Relaxed structures: amorphous Sb26P12Ge7Se55

A learned potential made each cell by melting and quenching, and DFT then relaxed it at 0 K.

A cell of the glass, with its volume free (7 Ge, 12 P, 26 Sb and 55 Se atoms), relaxed in r2SCAN+rVV10:
100
Lattice="14.5385 0 0 0 14.5385 0 0 0 14.5385" pbc="T T T"
Sb 11.75 3.308 0.129
Se 1.526 0.793 0.494
Sb 7.57 11.669 0.601
P 5.057 11.955 0.606
Se 10.341 1.121 0.692
Se 1.636 11.533 0.724
Se 9.696 8.022 0.77
Sb 7.064 7.807 1.093
Se 3.883 8.233 1.087
Sb 7.107 3.558 1.575
Se 12.944 12.84 1.694
P 3.314 0.212 1.831
Se 4.566 3.984 1.835
P 13.822 5.835 1.839
Sb 7.285 14.202 2.024
Se 13.431 2.795 2.101
Se 1.527 5.432 2.109
P 2.645 12.644 2.437
Sb 10.161 6.049 2.48
Se 13.773 8.011 2.539
P 4.544 11.461 2.704
Sb 11.556 0.241 2.785
Se 7.272 9.887 2.887
Sb 9.927 9.812 3.23
Se 9.428 13.232 3.247
Se 7.769 5.465 3.253
P 12.975 4.572 3.495
Se 2.61 1.224 3.745
Sb 1.496 7.736 3.807
Se 5.579 13.218 3.777
Ge 4.426 2.826 3.898
P 1.211 12.711 3.984
Se 6.528 1.996 4.434
Se 10.322 7.608 4.54
Sb 0.615 4.049 4.852
P 2.148 11.236 5.209
Se 0.288 9.826 5.307
Se 3.783 4.409 5.558
Se 9.735 10.712 5.821
Se 0.607 6.436 5.851
Sb 12.442 12.248 6.076
Sb 8.639 13.055 6.113
Se 7.262 8.714 6.462
Sb 0.129 14.137 6.631
Se 7.333 5.104 6.71
Se 10.52 4.471 6.773
Se 13.91 3.082 7.017
Se 10.865 14.115 6.97
Sb 5.693 3.166 7.113
P 1.526 12.05 7.197
P 12.638 4.883 7.49
Se 2.668 1.792 7.596
Sb 5.727 6.94 7.683
Se 3.371 9.073 7.749
Se 8.167 1.528 8.113
Sb 0.437 9.751 8.085
Se 12.668 10.995 8.328
Se 3.29 12.829 8.372
Se 10.697 7.845 8.544
Ge 8.409 8.836 8.498
Ge 9.606 3.266 8.641
Sb 2.323 4.242 8.585
Se 7.527 12.204 8.633
P 9.351 10.933 9.022
Se 14.222 14.291 9.178
Se 4.773 4.439 9.359
P 12.314 4.466 9.651
Sb 3.899 10.416 9.741
Sb 2.047 0.566 9.777
Se 0.223 6.857 9.753
Se 11.476 2.431 9.868
Se 6.801 7.855 9.94
Se 8.617 4.876 10.102
Ge 10.608 6.121 10.144
Se 5.679 0.58 10.222
Sb 8.224 0.013 10.549
Se 1.431 10.332 10.87
Se 1.552 3.332 10.981
Se 9.481 10.659 11.315
Ge 1.526 7.966 11.351
Sb 11.792 9.418 11.366
Se 3.764 7.249 11.594
Sb 14.037 4.823 11.655
Sb 6.49 3.157 12.159
Se 3.236 12.979 12.153
Se 11.092 7.014 12.27
Se 8.69 1.861 12.421
Se 14.132 13.237 12.373
Ge 5.208 14.317 12.428
Se 6.976 12.757 12.537
Se 13.316 2.402 12.901
Se 6.851 9.078 13.348
Se 0.704 7.644 13.561
Sb 4.385 9.907 13.689
Ge 1.483 13.368 13.74
Se 5.026 1.664 13.82
Sb 11.987 12.664 13.841
Se 6.952 5.067 13.921
Se 12.26 10.089 13.896
Sb 2.937 6.351 14.027

A cell of the glass, with its volume free (7 Ge, 12 P, 26 Sb and 55 Se atoms), relaxed in r2SCAN+rVV10:
100
Lattice="14.2431 0 0 0 14.2431 0 0 0 14.2431" pbc="T T T"
Se 5.043 10.361 0.034
Se 0.648 10.677 0.469
Sb 11.37 9.229 0.778
Sb 9.725 12.645 0.822
P 7.05 0.728 0.89
Se 5.767 3.94 0.924
Se 13.248 13.938 0.911
Sb 13.544 5.37 1.199
P 4.925 0.199 1.345
Se 9.017 10.187 1.425
Sb 3.747 12.055 1.511
Se 1.415 3.886 1.728
Sb 7.928 5.384 1.659
Se 3.665 7.357 1.665
Sb 5.839 8.827 2.058
Ge 0.089 12.258 2.195
Se 10.84 3.058 2.459
Se 7.893 13.839 2.659
Sb 4.392 5.079 2.874
Se 10.13 7.23 2.91
Se 4.419 1.318 3.08
P 0.61 7.281 3.131
Sb 10.913 0.646 3.448
Se 12.647 11.112 3.445
P 1.634 9.286 3.529
Se 6.594 6.219 3.77
Se 1.645 13.05 3.789
Se 5.068 10.751 3.855
Sb 7.615 11.203 4.446
Se 13.135 1.372 4.489
Se 7.604 2.656 4.519
P 13.207 7.972 4.491
Se 13.178 4.831 4.665
Sb 10.541 5.057 4.775
P 14.176 9.946 4.848
P 1.614 6.307 4.866
Sb 10.328 8.74 5.121
P 9.372 1.618 5.372
Se 2.657 8.327 5.362
Sb 13.904 13.44 5.613
Se 7.814 8.974 5.774
Se 10.482 12.641 5.844
P 13.914 6.541 6.036
Se 3.892 0.467 6.199
Se 4.713 4.431 6.226
Se 6.63 12.854 6.207
P 1.136 2.846 6.731
Se 10.425 2.975 6.761
Sb 7.325 3.898 6.846
Se 10.745 6.769 6.752
Ge 8.481 14.223 6.872
Se 2.388 11.512 7.019
Ge 3.465 2.63 7.051
P 0.675 0.791 7.406
Se 5.324 9.433 8.021
Se 7.005 1.731 8.139
Ge 11.014 12.159 8.116
Sb 2.813 13.748 8.376
Se 0.535 4.081 8.546
Se 10.679 9.877 8.626
Sb 13.214 9.281 8.78
Ge 3.126 10.101 8.769
Sb 7.399 11.125 8.901
Se 7.98 7.274 9.034
Se 13.183 12.602 9.012
Sb 12.881 1.049 9.108
Se 2.081 8.004 9.106
Se 9.379 13.681 9.054
Sb 5.411 7 9.307
Se 3.905 2.37 9.382
Se 5.754 13.083 9.41
Se 10.019 4.107 9.897
Ge 1.763 2.905 10.243
Se 0.549 0.952 10.934
Se 2.875 11.097 10.902
Sb 8.952 2.059 11.122
Se 6.257 4.576 11.183
Sb 8.561 5.873 11.172
Se 13.652 9.517 11.345
Se 7.618 10.697 11.425
Se 11.151 0.754 11.648
Se 5.036 8.204 11.572
Ge 2.42 8.647 11.576
Sb 12.926 7.096 11.919
Sb 5.552 12.3 11.896
Se 2.147 4.245 12.146
Se 5.246 1.075 12.199
Se 11.142 11.2 13.086
Sb 13.556 12.268 13.053
Sb 5.084 5.927 13.186
Se 12.942 3.764 13.268
Se 10.744 7.307 13.35
Se 7.85 13.595 13.438
Se 8.995 3.322 13.474
Se 2.586 13.302 13.611
P 3.78 0.98 13.843
Sb 1.14 2.459 13.806
Se 0.45 7.063 13.835
Sb 11.121 2.023 14.119
Se 7.218 7.197 14.081

A cell of the glass, with its volume free (7 Ge, 12 P, 26 Sb and 55 Se atoms), relaxed in r2SCAN+rVV10:
100
Lattice="14.347 0 0 0 14.347 0 0 0 14.347" pbc="T T T"
P 1.176 6.406 0.063
Se 0.798 0.9 0.215
Se 9.464 6.853 0.223
Sb 3.323 9.492 0.299
Ge 9.278 10.65 0.471
Se 9.061 12.995 0.793
Sb 12.248 5.014 1.012
Se 4.459 0.702 1.28
Se 13.657 12.241 1.504
Se 11.512 2.592 1.583
Sb 13.765 9.595 1.614
Sb 2.18 13.75 1.932
Sb 5.689 12.162 1.954
Se 6.097 9.514 2.208
Se 10.005 9.539 2.393
Se 1.83 9.307 2.483
Se 2.972 4.941 2.57
Se 7.593 1.85 2.769
Se 6.4 5.874 2.943
Se 13.386 6.059 3.067
Sb 0.683 3.893 3.311
Sb 4.486 2.057 3.445
Sb 8.406 4.256 3.519
Sb 12.599 1.842 3.841
Se 3.907 12.137 3.812
Se 2.03 1.314 3.992
Se 11.267 13.989 3.971
Sb 7.985 9.813 4.063
Se 13 9.764 4.143
Se 7.58 12.465 4.301
Sb 4.549 5.171 4.632
Se 0.708 12.575 5.036
Se 9.726 6.923 5.238
Sb 7.948 1.068 5.304
Se 3.303 7.366 5.266
Se 11.071 3.242 5.423
Sb 0.944 10.013 5.407
Ge 5.638 11.392 5.571
P 5.387 0.831 5.69
Se 7.579 3.702 5.945
Se 0.733 4.036 5.908
Sb 12.702 5.121 6.248
Se 10.251 10.726 6.155
Sb 12.324 13.039 6.208
Se 6.725 8.132 6.518
Sb 11.474 8.466 6.568
P 4.773 13.351 6.711
Sb 1.774 14.284 6.902
Se 13.53 0.967 7.144
Ge 4.503 7.779 7.251
Ge 5.238 2.55 7.486
Sb 8.514 6.473 7.503
Se 10.095 13.986 7.54
Se 13.992 10.004 7.752
Se 3.566 9.886 7.901
P 7.367 11.537 8.011
P 7.009 1.038 8.315
Se 2.716 2.318 8.383
P 6.206 13.354 8.452
Se 11.821 4.29 8.602
Se 1.09 6.689 8.63
Se 4.923 6.001 8.784
Se 10.15 8.042 8.795
Sb 10.069 11.724 8.777
Se 1.75 13.098 9.267
Sb 1.506 9.189 9.364
Sb 12.149 0.639 9.49
Se 6.607 10.185 9.661
Se 12.57 12.479 9.769
Se 7.674 3.793 9.925
Sb 2.759 5.233 9.974
Ge 1.859 0.938 10.172
P 8.113 1.557 10.18
Se 5.31 13.052 10.498
P 4.962 0.971 10.663
Sb 12.985 5.049 10.836
Se 14.175 1.745 10.973
Se 8.088 6.971 11.235
Sb 8.71 10.066 11.279
Se 8.761 12.839 11.294
Se 4.371 8.653 11.642
P 6.165 3.673 11.722
Se 12.067 7.405 11.733
P 3.034 7.009 11.92
P 6.653 1.489 11.951
Se 3.244 1.022 12.13
Se 10.868 4.007 12.061
Ge 10.119 6.245 12.356
P 0.919 7.52 12.443
Se 11.823 0.305 13.039
Se 1.122 9.648 13.136
Ge 10.294 12.905 13.091
Se 11.175 10.669 13.311
Sb 14.025 13.224 13.448
Se 7.333 9.976 13.524
Se 7.275 4.168 13.614
Sb 7.016 6.855 13.652
Se 3.353 5.825 13.85
Se 0.154 4.41 14.033
Se 3.685 12.021 14.302

A cell of the glass, with its volume free (7 Ge, 12 P, 26 Sb and 55 Se atoms), relaxed in r2SCAN+rVV10:
100
Lattice="14.3247 0 0 0 14.3247 0 0 0 14.3247" pbc="T T T"
Sb 2.214 1.631 0.077
Ge 6.301 3.195 0.105
Se 6.345 9.338 0.432
Sb 0.826 5.927 0.924
Sb 3.81 10.173 0.926
Se 0.705 13.944 0.996
Se 0.452 3.312 1.065
Se 12.374 5.946 1.177
Se 7.899 6.477 1.165
Se 10.537 9.329 1.292
Se 8.586 12.412 1.268
Se 3.615 6.782 1.758
Se 0.079 9.53 1.771
Se 9.786 1.591 1.883
Sb 7.419 0.523 2.135
Se 4.861 12.203 2.069
Se 3.554 1.255 2.308
Se 6.677 3.38 2.43
Ge 4.081 3.813 2.399
Sb 9.724 7.318 2.823
Se 11.822 13.07 2.828
P 0.707 6.107 3.499
P 2.48 7.396 3.544
Sb 13.162 7.932 3.553
Sb 1.804 9.947 3.68
Ge 1.493 1.907 3.763
Sb 10.91 4.199 3.782
Se 8.225 9.357 3.809
Sb 10.83 0.733 4.158
P 5.198 8.463 4.392
Sb 6.353 11.704 4.66
Sb 13.109 11.942 4.795
P 8.657 13.611 4.862
Se 1.518 13.922 4.899
P 4.002 6.694 4.997
P 7.9 6.246 5.079
Se 3.115 3.159 5.32
Se 11.068 10.455 5.363
Se 5.209 13.988 5.426
Se 9.183 3.252 5.506
P 7.157 8.28 5.474
Se 11.992 5.871 5.562
Se 0.342 8.878 5.556
P 7.177 0.763 5.716
Se 4.398 10.15 5.732
Se 13.696 2.739 5.922
Ge 0.111 0.565 6.525
Sb 1.309 4.474 6.588
Se 6.529 5.182 6.58
Se 12.45 13.594 6.749
P 9.222 12.648 6.841
Sb 9.74 6.009 6.942
Se 3.192 7.139 7.102
Se 7.447 11.285 7.112
P 8.294 0.196 7.591
Sb 12.013 9.303 7.554
Se 4.84 1.928 7.73
Sb 10.289 1.966 7.681
Sb 2.687 12.801 7.676
Sb 5.667 7.172 8.086
Se 9.687 8.341 8.141
Se 1.121 10.756 8.181
Se 1.24 0.407 8.599
Se 13.454 6.545 8.611
Se 1.91 3.946 9.232
Se 13.066 2.981 9.293
Se 8.944 3.464 9.348
Ge 4.217 3.543 9.42
Ge 5.218 0.554 9.622
Se 11.679 10.945 9.568
Se 7.502 14.051 9.658
Se 5.507 5.462 10.037
Se 3.959 12.914 10.021
Sb 1.024 6.944 10.317
Sb 14.099 11.452 10.304
Se 10.835 0.091 10.368
Sb 12.056 5.126 10.455
Se 5.994 9.711 10.893
Ge 12.479 1.643 11.126
Sb 3.261 9.932 11.248
Se 4.704 2.141 11.329
Sb 9.12 1.918 11.453
Se 0.327 9.254 11.653
Se 0.021 0.564 12.098
Se 14.087 5.515 12.095
Se 8.813 11.444 12.147
Se 9.952 6.826 12.562
Sb 5.985 7.788 12.556
Se 11.301 3.02 12.661
Se 7.712 4.363 12.813
Se 3.37 7.82 12.781
Se 3.307 11.674 13.185
Sb 10.053 13.266 13.462
Se 12.426 12.164 13.608
Sb 6.731 11.805 13.789
Sb 11.938 7.978 13.934
Se 6.56 0.866 13.994
P 13.205 14.306 14.026
Se 4.189 4.132 14.083
P 9.334 5.307 14.176

A cell of the glass, with its volume free (7 Ge, 12 P, 26 Sb and 55 Se atoms), relaxed in r2SCAN+rVV10:
100
Lattice="14.4501 0 0 0 14.4501 0 0 0 14.4501" pbc="T T T"
Se 8.012 0.069 0.213
Se 4.325 4.178 0.337
Se 7.946 3.766 0.403
Se 1.242 8.013 0.426
Ge 13.568 9.075 0.368
Ge 0.264 12.676 0.516
Se 2.411 11.759 0.598
P 6.471 7.383 0.829
Se 8.729 7.428 1.083
Ge 6.26 5.069 1.436
Se 10.811 12.519 1.707
Se 2.699 1.017 1.799
Sb 5.454 13.218 2.128
Se 13.603 2.312 2.27
Se 1.541 4.812 2.307
Se 4.59 10.051 2.312
Sb 13.509 5.478 2.616
P 1.53 8.398 2.643
Se 12.731 9.311 2.595
Sb 8.955 14.199 2.66
Se 6.257 1.262 2.759
Se 14.135 13.096 2.824
Se 10.463 3.444 3.117
P 2.711 6.604 3.055
Ge 0.808 0.813 3.219
Sb 2.41 11.265 3.203
Se 7.466 12.194 3.339
P 11.647 1.495 3.374
P 14.104 7.816 3.591
Se 6.33 5.051 3.8
Se 10.322 6.638 3.998
Se 3.825 13.246 4.157
Sb 5.505 8.804 4.385
Sb 4.328 3.682 4.823
Se 10.148 10.449 4.762
Se 13.613 4.579 5.114
P 2.575 6.454 5.248
Sb 5.836 1.223 5.296
Se 1.299 1.145 5.409
Sb 10.86 4.512 5.472
Se 11.829 1.502 5.581
Ge 9.895 8.286 5.678
Se 3.242 8.579 5.76
Sb 13.286 13.416 5.8
Se 8.004 2.506 5.935
Se 5.963 10.817 6.017
Sb 0.186 6.74 6.319
Se 0.394 11.169 6.541
Se 9.204 13.523 6.464
Se 7.795 7.441 6.58
Sb 11.034 11.749 6.881
Se 4.946 4.891 7.028
Se 11.539 7.973 7.313
Ge 6.835 9.352 7.653
Sb 4.125 13.676 7.698
Sb 6.711 3.269 8.087
Se 0.999 4.744 8.103
Se 13.518 14.16 8.316
Sb 8.257 0.124 8.629
Se 3.688 1.614 8.671
Se 8.615 4.916 8.729
Se 8.617 10.392 8.83
Sb 0.078 11.835 8.939
Se 11.007 2.269 9.22
Se 5.149 8.827 9.235
Se 6.164 12.999 9.163
Sb 9.894 8.173 9.38
P 1.778 7.673 9.745
Se 2.622 12.65 9.743
P 0.558 5.936 9.896
Se 12.794 6.361 9.932
Sb 4.157 6.051 10.448
Sb 2.045 0.74 10.46
Se 11.49 9.887 10.632
Se 9.471 13.33 10.574
Sb 9.055 3.294 10.736
Sb 11.594 0.391 10.864
Se 6.071 4.081 11.182
Sb 6.263 10.134 11.311
Se 2.728 3.939 11.432
Ge 13.016 8.238 11.378
Se 13.76 3.198 11.491
Se 0.884 8.864 11.499
P 0.746 4.917 11.862
P 7.626 8.012 11.882
Se 10.211 5.244 12.023
Se 3.476 0.546 12.634
Se 4.186 9.397 12.673
P 4.329 7.145 12.814
Se 10.641 1.605 13.061
P 6.444 6.682 13.16
Sb 11.931 3.811 13.33
Sb 6.005 2.716 13.426
Se 14.233 0.014 13.514
Se 12.332 7.465 13.546
Sb 9.201 9.094 13.613
Se 13.246 11.156 13.757
Sb 9.564 12.578 13.931
Sb 1.63 1.801 14.039
Se 7.497 10.953 14.193

A cell of the glass, with its volume free (7 Ge, 12 P, 26 Sb and 55 Se atoms), relaxed in r2SCAN+rVV10:
100
Lattice="14.4229 0 0 0 14.4229 0 0 0 14.4229" pbc="T T T"
Se 11.539 4.215 0.043
Se 0.357 11.399 0.115
P 9.026 7.309 0.315
Se 11.153 9.996 0.348
Ge 9.33 3.565 0.741
Se 4.091 12.891 0.802
Sb 11.515 6.633 0.872
Sb 9.464 14.321 0.9
Se 4.879 2.436 1.1
Sb 1.075 5.608 1.703
Sb 12.838 12.377 1.672
Sb 6.219 11.686 1.956
Ge 4.631 0.317 2.143
Sb 4.009 5.765 2.191
Se 0.637 3.089 2.252
Se 8.124 7.869 2.372
Se 0.281 14.085 2.449
Se 14.185 9.125 2.492
P 11.43 1.763 2.595
Se 6.878 14.1 2.775
Se 9.191 11.415 2.89
Se 9.452 2.968 3.069
Se 6.828 4.718 3.212
Se 3.783 8.122 3.324
Se 11.313 6.309 3.407
P 9.624 9.239 3.473
Sb 13.012 3.412 3.88
Se 11.207 14.386 3.999
Se 3.307 0.401 4.106
Ge 13.264 7.549 4.06
P 5.659 3.254 4.303
Se 3.534 4.274 4.298
Se 5.13 11.184 4.379
Ge 13.561 14.291 4.499
Se 0.454 6.004 4.801
Sb 1.822 11.633 4.905
P 8.216 9.093 5.242
Sb 8.043 11.685 5.416
Sb 2.998 7.207 5.592
Sb 5.072 13.551 5.564
Se 14.033 1.85 5.664
Se 12.47 9.061 5.687
Se 13.798 12.28 5.721
Se 8.39 5.483 6.08
Se 1.828 9.48 6.446
P 5.973 3.416 6.532
P 10.188 6.591 6.834
P 9.69 8.777 6.857
Se 10.245 12.149 6.9
Se 2.996 12.776 6.946
Se 5.436 7.847 7.091
Se 9.84 2.262 7.249
Sb 3.554 2.866 7.355
Sb 7.41 1.477 7.693
Sb 13.717 8.763 7.936
Se 6.538 11.621 7.857
Se 13.357 4.482 7.99
Sb 6.457 5.555 8.03
Sb 0.817 6.272 8.063
Sb 10.98 0.212 8.482
Se 0.162 0.388 8.493
P 8.489 8.435 8.701
Ge 8.713 11.832 8.714
Se 4.209 0.832 8.901
Se 3.779 4.839 8.906
P 9.801 6.624 9.037
Sb 0.622 12.208 8.995
Sb 5.459 8.982 9.551
Se 2.792 8.917 9.712
Se 11.786 7.515 9.771
P 9.635 9.948 9.8
Se 7.375 2.841 9.912
Se 9.015 13.8 10.032
P 13.916 1.034 10.52
Sb 12.901 5.043 10.467
Se 12.97 11.943 10.551
Se 11.759 1.612 10.654
Ge 5.337 1.903 10.681
Se 0.597 6.529 10.67
Se 0.608 2.887 11.02
Se 2.18 12.829 11.024
Se 5.927 6.887 11.101
Se 8.6 9.749 11.798
Se 4.083 3.514 11.9
Sb 2.493 9.794 12.131
Sb 14.372 13.436 12.246
Se 5.45 0.171 12.322
Se 4.975 10.6 12.362
Sb 10.331 11.542 12.731
Sb 5.598 8.222 13.308
Ge 4.028 1.713 13.435
Se 1.542 4.76 13.645
Se 8.702 1.793 13.739
Sb 0.138 2.637 13.814
Se 3.1 7.722 13.751
Se 8.223 12.582 13.794
Se 1.921 0.684 13.956
Se 11.841 13.886 14.168
Se 7.956 5.356 14.352
Sb 13.597 9.086 14.361
